Relaxed structures: SrCaGa2H2F8

Biaxial strain was applied to SrCaGa2H2F8 in the (100) plane. Positive strain is tensile. Indices refer to the conventional cell of the ordered crystal (I4/mmm). On the tetragonal axes of the simpler crystal in which Sr and Ca aren't told apart, (100) is of the type {110}. The atoms and the rest of the lattice relaxed, so that the only stress is the imposed one.

SrCaGa2H2F8 (I4/mmm), relaxed in PBEsol (VASP):
{"group": "I4/mmm", "cell": {"a": 7.494, "c": 6.614}, "sites": [["Ca", "2b", 0, 0, 0.5], ["F", "16n", 0, 0.2427, 0.2619], ["Ga", "4d", 0, 0.5, 0.25], ["H", "4c", 0, 0.5, 0], ["Sr", "2a", 0, 0, 0]]}

SrCaGa2H2F8 (I4/mmm), -2% biaxial strain in the (100) plane, relaxed in PBEsol (VASP):
{"group": "Immm", "cell": {"a": 6.482, "b": 7.344, "c": 7.584}, "sites": [["Ca", "2d", 0, 0.5, 0], ["F", "8m", 0.2392, 0.5, 0.2461], ["F", "8n", 0.2366, 0.2608, 0], ["Ga", "4e", 0.2495, 0, 0], ["H", "2a", 0, 0, 0], ["H", "2b", 0, 0.5, 0.5], ["Sr", "2c", 0, 0, 0.5]]}

SrCaGa2H2F8 (I4/mmm), -1% biaxial strain in the (100) plane, relaxed in PBEsol (VASP):
{"group": "Immm", "cell": {"a": 6.548, "b": 7.419, "c": 7.54}, "sites": [["Ca", "2d", 0, 0.5, 0], ["F", "8m", 0.2387, 0.5, 0.2445], ["F", "8n", 0.2373, 0.2592, 0], ["Ga", "4e", 0.2497, 0, 0], ["H", "2a", 0, 0, 0], ["H", "2b", 0, 0.5, 0.5], ["Sr", "2c", 0, 0, 0.5]]}

SrCaGa2H2F8 (I4/mmm), +1% biaxial strain in the (100) plane, relaxed in PBEsol (VASP):
{"group": "Immm", "cell": {"a": 6.68, "b": 7.444, "c": 7.569}, "sites": [["Ca", "2c", 0, 0, 0.5], ["F", "8m", 0.2391, 0, 0.255], ["F", "8n", 0.2374, 0.2407, 0.5], ["Ga", "4e", 0.2497, 0.5, 0.5], ["H", "2a", 0, 0, 0], ["H", "2b", 0, 0.5, 0.5], ["Sr", "2d", 0, 0.5, 0]]}

SrCaGa2H2F8 (I4/mmm), +2% biaxial strain in the (100) plane, relaxed in PBEsol (VASP):
{"group": "Immm", "cell": {"a": 6.747, "b": 7.392, "c": 7.644}, "sites": [["Ca", "2c", 0, 0, 0.5], ["F", "8m", 0.2401, 0, 0.2525], ["F", "8n", 0.2368, 0.2384, 0.5], ["Ga", "4e", 0.2492, 0.5, 0.5], ["H", "2a", 0, 0, 0], ["H", "2b", 0, 0.5, 0.5], ["Sr", "2d", 0, 0.5, 0]]}

SrCaGa2H2F8 (I4/mmm), +2% biaxial strain in the (100) plane, other dimensions held, relaxed in PBEsol (VASP):
{"group": "Immm", "cell": {"a": 6.747, "b": 7.494, "c": 7.644}, "sites": [["Ca", "2c", 0, 0, 0.5], ["F", "8m", 0.2398, 0, 0.2536], ["F", "8n", 0.2377, 0.2408, 0.5], ["Ga", "4e", 0.2495, 0.5, 0.5], ["H", "2a", 0, 0, 0], ["H", "2b", 0, 0.5, 0.5], ["Sr", "2d", 0, 0.5, 0]]}
